Relaxed surfaces of V13Re2 (P-1)

Miller indices refer to the conventional cell with roughly a = 5.0 Å, b = 6.7 Å, c = 6.7 Å, alpha = 66.4°, beta = 82.1°, gamma = 81.8°. A slab's termination, or an adsorbate's site, needn't be the most stable one. Unless it was free, the lattice is the bulk crystal's, which may come from another functional.

A (131) slab (10 Re and 65 V atoms, net moment 2.5 μB), relaxed in r2SCAN:
75
Lattice="7.7571 0 0 -1.6978 12.2304 0 0 0 23.0576" pbc="T T F"
V 6.017 1.218 7.319
V 2.582 3.644 7.319
V -0.851 6.191 7.312
V 0.035 11.06 7.31
V 0.905 1.249 7.37
Re 3.432 1.244 7.38
V -0.016 3.662 7.378
V 5.217 3.716 7.366
V 4.286 6.113 7.367
V 1.75 6.19 7.375
V 0.838 8.583 7.389
Re 6.064 8.634 7.409
V 3.509 8.659 7.357
V 5.203 11.013 7.359
V 2.61 11.079 7.379
V 0.005 0.025 9.413
V 2.588 0.033 9.431
Re 5.181 0.021 9.445
V 1.708 2.483 9.422
V 4.316 2.461 9.403
V 6.89 2.476 9.408
Re 0.858 4.931 9.407
V 3.454 4.918 9.404
V 6.042 4.926 9.415
V 0.034 7.352 9.42
V 2.614 7.39 9.403
V 5.187 7.378 9.418
V -0.841 9.82 9.427
V 1.72 9.812 9.417
V 4.306 9.841 9.423
V 0.838 1.233 11.521
V 3.419 1.278 11.528
V 6.046 1.27 11.519
V -0.009 3.699 11.532
Re 2.595 3.696 11.53
V 5.166 3.708 11.526
V 1.747 6.138 11.518
V 4.317 6.147 11.529
V 6.887 6.156 11.539
V 0.886 8.595 11.526
V 3.469 8.586 11.532
Re 6.039 8.598 11.527
V 2.588 11.023 11.538
V 5.216 11.016 11.529
V 0.039 11.061 11.537
V 2.57 0.038 13.645
Re 5.151 0.042 13.613
V 7.744 0.03 13.626
V 1.719 2.474 13.63
V 4.328 2.452 13.635
V 6.915 2.482 13.64
V 0.843 4.942 13.637
V 3.447 4.916 13.64
V 2.592 7.368 13.643
V -0.831 9.811 13.636
V 6.02 4.904 13.655
Re 0.02 7.363 13.65
V 5.18 7.376 13.653
V 1.744 9.818 13.65
V 4.319 9.833 13.654
Re 2.57 3.66 15.649
V 0.842 1.234 15.748
V 6.024 1.215 15.679
V 3.431 1.28 15.698
V 5.125 3.634 15.7
V 0.039 3.71 15.669
V 1.729 6.103 15.746
V 6.884 6.104 15.682
V 4.348 6.181 15.69
V 0.893 8.631 15.68
V 3.418 8.578 15.692
V 6.053 8.649 15.739
V -0.028 11.045 15.687
Re 5.202 11.05 15.677
V 2.617 11.076 15.738

A (212) slab (10 Re and 65 V atoms, net moment 5.5 μB), relaxed in r2SCAN:
75
Lattice="7.7571 0 0 1.7422 12.2122 0 0 0 23.0886" pbc="T T F"
V 2.553 0.058 7.325
V 0.85 2.461 7.327
V 6 2.481 7.316
V 8.629 9.776 7.285
V 6.932 12.202 7.343
V 7.731 0.058 7.372
V 3.422 2.529 7.403
V 1.73 4.924 7.37
Re 4.307 4.888 7.416
V 6.847 4.889 7.393
V 5.15 7.299 7.363
V 7.786 7.289 7.411
Re 2.559 7.367 7.42
V 3.482 9.725 7.383
V 6.004 9.793 7.398
V 1.71 1.243 9.427
V 4.3 1.244 9.427
Re 6.871 1.252 9.432
V 5.13 3.693 9.424
V 7.735 3.67 9.433
V 3.428 6.118 9.437
V 6.042 6.12 9.446
V 8.604 6.114 9.438
V 4.345 8.547 9.442
V 1.725 8.56 9.434
V 6.911 8.563 9.408
Re 2.599 10.995 9.419
V 5.175 11.013 9.421
V 7.758 11.001 9.421
V 2.555 3.67 9.459
V 5.158 0.011 11.544
V 7.73 0.006 11.538
V 3.443 2.449 11.531
V 1.705 4.891 11.533
Re 6.893 4.874 11.548
V 7.762 7.342 11.528
Re 5.165 7.359 11.541
V 3.436 9.808 11.526
V 6.054 9.784 11.536
V 2.586 0.015 11.55
V 0.865 2.426 11.563
V 6.004 2.45 11.553
V 4.296 4.891 11.56
V 2.596 7.342 11.556
V 8.616 9.785 11.558
V 7.713 3.686 13.647
V 6.016 6.114 13.642
V 1.746 8.563 13.63
Re 1.702 1.238 13.669
V 4.3 1.232 13.667
V 6.883 1.221 13.668
V 2.576 3.673 13.654
V 5.147 3.671 13.681
V 0.874 6.115 13.652
V 3.454 6.119 13.65
V 6.929 8.54 13.665
V 4.323 8.564 13.655
V 2.591 10.991 13.661
Re 5.187 10.982 13.657
V 7.758 10.99 13.661
V 5.126 0.031 15.745
V 6.054 2.441 15.691
V 0.819 2.508 15.705
Re 1.742 4.867 15.669
V 4.272 4.944 15.678
V 6.908 4.934 15.726
V 2.571 7.31 15.719
V 5.211 7.344 15.696
Re 7.752 7.345 15.673
V 8.637 9.704 15.685
V 4.328 12.175 15.717
V 3.429 2.458 15.803
V 3.452 9.772 15.761
V 6.058 9.752 15.773
V 1.749 12.176 15.764

A (11-2) slab (10 Re and 65 V atoms, net moment 6.8 μB), relaxed in r2SCAN:
75
Lattice="7.7598 0 0 -3.4545 12.248 0 0 0 23.0569" pbc="T T F"
V 0.843 2.487 7.346
V 1.666 4.974 7.344
V 2.625 7.331 7.306
V 3.488 9.698 7.327
V 1.524 11.334 7.306
V -3.424 12.212 7.305
V 2.853 0.832 7.352
V 5.788 1.668 7.366
V 3.74 3.41 7.393
V 6.572 4.208 7.404
Re 4.578 5.757 7.391
Re -0.268 6.556 7.386
V 5.472 8.092 7.355
V 0.57 8.882 7.357
V -1.412 10.54 7.374
V 1.446 0.414 9.389
V 4.316 1.225 9.373
V -0.568 2.045 9.403
V 2.305 2.907 9.378
V 5.18 3.7 9.413
V 0.285 4.498 9.431
V 3.162 5.328 9.445
V 1.158 6.933 9.449
V -0.882 8.563 9.439
Re 2.009 9.367 9.417
Re -2.851 10.192 9.415
V 0.032 11.002 9.369
V 2.896 11.813 9.383
V -1.711 6.139 9.471
V 4.019 7.751 9.453
V 7.733 0.018 11.538
Re 2.868 0.818 11.524
Re 5.772 1.632 11.533
V 0.908 2.432 11.518
V 3.753 3.247 11.531
V -1.139 4.068 11.533
V 1.737 4.892 11.523
V 4.606 5.713 11.547
V -0.282 6.539 11.527
V 2.593 7.349 11.528
V -2.292 8.159 11.53
V 0.58 8.985 11.51
V 3.449 9.806 11.534
V -1.434 10.63 11.524
V 1.434 11.451 11.526
Re 0.277 4.506 13.642
Re 3.177 5.332 13.64
V -1.691 6.136 13.618
V 1.167 6.948 13.604
V 4.028 7.766 13.607
V -0.862 8.559 13.586
V 2.024 9.37 13.612
V -2.859 10.201 13.626
V 0.006 10.998 13.644
V 1.449 0.406 13.654
V 4.324 1.225 13.684
V -0.565 2.036 13.668
V 2.29 2.885 13.674
V 5.154 3.696 13.687
V 2.881 11.791 13.679
V 2.853 0.782 15.69
V 5.787 1.618 15.705
V -1.162 4.158 15.683
V 1.698 5 15.73
V 4.616 5.816 15.7
V -0.286 6.606 15.702
Re 5.454 8.143 15.671
Re 0.608 8.941 15.666
V 3.52 9.724 15.713
V -1.385 10.49 15.652
V 1.446 11.289 15.664
V -3.416 12.212 15.711
V 0.851 2.486 15.752
V 3.662 3.364 15.751
V 2.562 7.367 15.75

A (023) slab (10 Re and 65 V atoms, net moment 1.9 μB), relaxed in r2SCAN:
75
Lattice="4.9644 0 0 0.9101 19.1362 0 0 0 23.0649" pbc="T T F"
V 2.787 1.219 7.321
V 0.964 5.104 7.286
V 3.652 6.42 7.34
V 1.406 7.759 7.345
V 5.045 14.045 7.316
V 0.461 2.477 7.377
V 3.219 3.783 7.361
V 4.074 9.036 7.362
Re 1.877 10.234 7.367
V 4.601 11.477 7.352
V 2.345 12.753 7.387
V 2.752 15.314 7.389
V 5.494 16.613 7.413
V 3.19 17.844 7.369
Re 0.962 19.104 7.414
V 1.387 0.615 9.443
V 4.074 1.91 9.432
Re 1.846 3.165 9.394
V 4.569 4.464 9.378
V 2.3 5.757 9.376
V 5.004 7.051 9.368
V 2.766 8.309 9.422
V 0.508 9.59 9.432
V 3.2 10.856 9.445
V 3.697 13.387 9.426
V 1.417 14.672 9.441
V 4.117 15.945 9.447
V 1.863 17.207 9.45
V 4.574 18.482 9.444
Re 0.956 12.146 9.458
V 0.037 0.003 11.53
V 2.759 1.263 11.534
V 0.485 2.547 11.52
V 3.17 3.83 11.516
Re 0.932 5.115 11.506
V 3.691 6.363 11.488
V 1.411 7.646 11.498
V 4.117 8.921 11.51
V 1.853 10.201 11.532
V 5.5 16.573 11.549
V 3.221 17.855 11.545
V 4.553 11.481 11.554
V 2.295 12.756 11.567
V 4.979 14.039 11.577
Re 2.773 15.287 11.559
V 1.409 0.651 13.622
V 4.096 1.92 13.621
V 1.842 3.196 13.615
V 4.553 4.458 13.618
V 2.289 5.73 13.624
V 4.973 7.016 13.639
Re 2.749 8.256 13.607
V 0.506 9.547 13.62
V 3.198 10.812 13.633
V 0.94 12.094 13.643
V 4.596 18.492 13.633
V 3.666 13.351 13.697
V 1.405 14.646 13.689
V 4.101 15.939 13.687
Re 1.859 17.237 13.671
V 0.009 0.047 15.743
Re 2.744 1.298 15.651
V 0.516 2.559 15.696
V 3.176 3.789 15.652
V 0.954 5.088 15.676
V 3.625 6.358 15.749
V 1.361 7.649 15.678
V 4.069 8.926 15.713
Re 1.828 10.169 15.698
V 4.596 11.367 15.703
V 2.299 12.644 15.72
V 5.018 13.983 15.724
V 5.451 16.62 15.704
V 3.244 17.926 15.688
V 2.742 15.298 15.779

A (1-21) slab (10 Re and 65 V atoms, net moment 2.4 μB), relaxed in r2SCAN:
75
Lattice="7.7571 0 0 3.44 12.2438 0 0 0 23.0787" pbc="T T F"
V 6.003 4.93 7.291
V 2.587 7.349 7.321
V 3.451 12.179 7.321
V 5.161 0.005 7.375
V 1.785 2.396 7.358
Re 4.293 2.442 7.404
V 6.84 2.428 7.373
V 3.432 4.855 7.381
V 8.643 4.901 7.39
V 5.176 7.374 7.382
V 7.714 7.376 7.383
V 4.349 9.754 7.365
Re 6.903 9.783 7.386
V 9.456 9.8 7.387
V 6.068 12.174 7.358
V 0.868 1.207 9.401
V 3.486 1.225 9.407
V 6.05 1.197 9.437
V 2.555 3.654 9.427
V 5.17 3.667 9.421
V 7.736 3.68 9.391
V 1.718 6.11 9.422
Re 4.315 6.115 9.42
V 6.883 6.128 9.424
V 3.442 8.546 9.437
V 6.052 8.579 9.447
V 8.619 8.559 9.439
V 7.76 11.016 9.443
V 10.344 10.996 9.424
Re 5.161 11.008 9.452
V 2.599 0.008 11.548
V 5.174 0.006 11.515
Re 1.737 2.443 11.521
V 6.894 2.44 11.515
V 4.304 2.451 11.543
V 3.477 4.912 11.545
V 6.039 4.89 11.539
V 8.602 4.869 11.533
V 7.774 7.33 11.535
V 4.338 9.798 11.54
V 9.479 9.772 11.531
V 11.181 12.226 11.539
Re 2.585 7.338 11.557
V 5.184 7.341 11.564
V 6.905 9.775 11.564
V 0.88 1.234 13.642
V 3.46 1.222 13.64
V 6.026 1.201 13.632
V 6.029 8.583 13.642
V 7.759 11.008 13.636
Re 10.357 11.017 13.627
V 2.603 3.671 13.656
V 5.196 3.652 13.655
Re 7.764 3.665 13.659
V 1.766 6.127 13.652
V 4.342 6.1 13.688
V 6.908 6.113 13.657
V 3.454 8.573 13.677
V 8.592 8.555 13.671
V 5.174 11.028 13.655
V 7.73 0.027 15.714
V 4.364 2.405 15.696
V 6.902 2.407 15.696
V 3.435 4.879 15.689
V 8.646 4.925 15.697
Re 7.786 7.338 15.675
V 2.536 7.384 15.721
V 5.239 7.352 15.706
V 6.917 9.776 15.704
V 9.45 9.85 15.721
V 6.063 12.224 15.692
Re 8.616 12.241 15.693
V 1.734 2.432 15.758
V 6.075 4.851 15.788
V 4.31 9.845 15.758

A (-211) slab (10 Re and 65 V atoms, net moment 2.5 μB), relaxed in r2SCAN:
75
Lattice="7.3296 0 0 -0.011 12.9826 0 0 0 23.0949" pbc="T T F"
V 7.295 5.192 7.348
V 7.31 12.969 7.344
V 2.494 0.819 7.398
Re 4.867 1.7 7.405
V 7.303 2.558 7.361
V 2.424 3.444 7.382
V 4.89 4.233 7.389
V 2.469 6.006 7.398
V 4.863 6.9 7.39
V 0.063 7.81 7.405
V 2.409 8.682 7.357
V 4.909 9.532 7.378
V 0.046 10.408 7.384
Re 2.445 11.247 7.442
V 4.824 12.171 7.401
V 6.109 0.855 9.435
V 1.237 1.7 9.421
V 1.233 4.31 9.441
V 3.669 5.164 9.424
V 6.113 6.038 9.438
Re 1.223 6.902 9.43
V 3.669 7.782 9.421
V 6.096 8.657 9.418
V 3.65 10.388 9.412
V 6.094 11.247 9.426
V 1.217 12.11 9.45
V 3.661 2.569 9.455
Re 6.121 3.448 9.458
V 1.21 9.504 9.452
V 3.664 12.978 9.481
V 0 2.578 11.528
V 2.445 3.443 11.543
V 2.456 6.047 11.53
V 4.915 6.895 11.537
V -0.005 7.775 11.544
V 4.892 9.509 11.528
V -0.006 10.373 11.547
Re 4.869 12.095 11.544
V 2.415 0.868 11.558
V 4.874 1.716 11.565
V 4.884 4.32 11.552
V 0.001 5.184 11.567
Re 2.45 8.65 11.551
V 2.427 11.236 11.567
V -0.006 12.971 11.55
Re 1.208 4.315 13.637
V 3.669 5.193 13.64
V 3.655 7.767 13.614
V 6.102 8.635 13.645
V 6.109 11.241 13.643
Re 6.107 0.86 13.665
V 1.217 1.724 13.657
V 3.66 2.599 13.671
V 6.097 3.453 13.654
V 6.093 6.062 13.674
V 1.221 6.907 13.66
V 1.225 9.498 13.669
V 3.669 10.358 13.683
V 1.223 12.088 13.677
V 3.649 12.963 13.674
V 2.467 0.863 15.705
V 4.86 1.756 15.697
V 0.035 2.571 15.747
V 2.439 3.53 15.706
V 4.905 4.319 15.713
V 0.026 5.205 15.733
Re 2.463 6.063 15.69
V 4.836 6.944 15.697
V 2.495 8.574 15.694
Re 4.874 9.499 15.653
V 7.273 10.338 15.711
V 2.41 11.213 15.717
V 4.909 12.064 15.738
V 7.256 12.936 15.69
V 0.009 7.777 15.751

A (010) slab (4 Re and 26 V atoms, net moment 2.6 μB), relaxed in r2SCAN:
30
Lattice="4.9644 0 0 -0.9346 6.6283 0 0 0 25.5675" pbc="T T F"
V 3.173 1.263 7.37
V -0.444 3.372 7.417
V 0.98 5.628 7.381
Re 0.913 1.506 8.512
V 3.582 5.928 8.531
V 2.236 3.683 8.567
V 3.635 1.875 9.726
V 0.017 4.073 9.71
V 1.339 6.304 9.708
Re 0.018 0.016 10.974
V 1.363 2.232 10.971
V 2.712 4.443 10.969
V 2.754 0.396 12.164
V 4.06 2.612 12.192
V 0.444 4.793 12.175
V 0.466 0.742 13.392
V 1.814 2.923 13.375
V 3.12 5.139 13.404
V 3.162 1.092 14.599
V -0.453 3.303 14.596
Re 0.892 5.519 14.594
V 2.239 3.66 15.842
V 0.893 1.462 15.858
V 3.601 5.859 15.859
V 3.638 1.853 17.001
V 1.357 6.236 17.037
Re -0.002 4.029 17.055
V 1.354 2.163 18.151
V 2.702 4.273 18.198
V 3.96 6.535 18.187

A (012) slab (8 Re and 52 V atoms, net moment 0.6 μB), relaxed in r2SCAN with the first 22 atoms held:
60
Lattice="4.9644 0 0 0.9182 12.3016 0 0 0 27.4966" pbc="T T F"
Re 4.981 0.74 11.456
V 3.173 11.762 11.675
V 5.447 10.506 11.891
V 2.751 9.245 12.13
V 4.992 8.011 12.3
V 2.297 6.749 12.539
V 4.571 5.494 12.755
Re 1.844 4.214 12.975
V 4.059 2.99 13.222
V 1.382 1.714 13.426
V 3.639 0.459 13.637
V 1.853 11.504 13.86
V 4.113 10.247 14.084
V 1.406 8.992 14.294
V 3.693 7.716 14.499
Re 0.943 6.492 14.746
V 3.181 5.212 14.965
V 0.491 3.957 15.181
V 2.76 2.695 15.42
V 5 1.461 15.59
V 2.305 0.2 15.829
V 5.497 11.246 16.045
V 4.86 0.046 7.392
V 3.156 11.001 7.657
V 5.403 9.761 7.809
V 2.755 8.473 7.971
Re 4.994 7.282 8.243
V 2.251 6.03 8.423
V 4.518 4.835 8.626
V 1.778 3.554 8.783
V 4.094 2.266 9.006
V 1.401 1.014 9.248
V 4.564 12.01 9.49
Re 1.837 10.763 9.703
V 4.071 9.516 9.942
V 1.376 8.241 10.16
V 3.64 6.998 10.363
V 0.923 5.748 10.574
V 3.178 4.493 10.775
V 0.476 3.248 10.993
V 2.752 1.968 11.195
Re 2.78 9.961 16.277
V 4.994 8.729 16.53
V 2.306 7.467 16.723
V 4.563 6.205 16.928
V 1.851 4.961 17.141
V 4.101 3.704 17.349
V 1.407 2.457 17.557
V 3.673 1.165 17.792
Re 1.87 12.251 18.008
V 4.123 10.981 18.245
V 1.366 9.672 18.448
V 3.679 8.423 18.749
V 0.969 7.146 18.863
V 3.173 5.879 19.06
V 0.524 4.684 19.307
Re 2.745 3.426 19.459
V 4.968 2.199 19.751
V 2.345 0.967 19.864
V 5.581 11.989 20.08
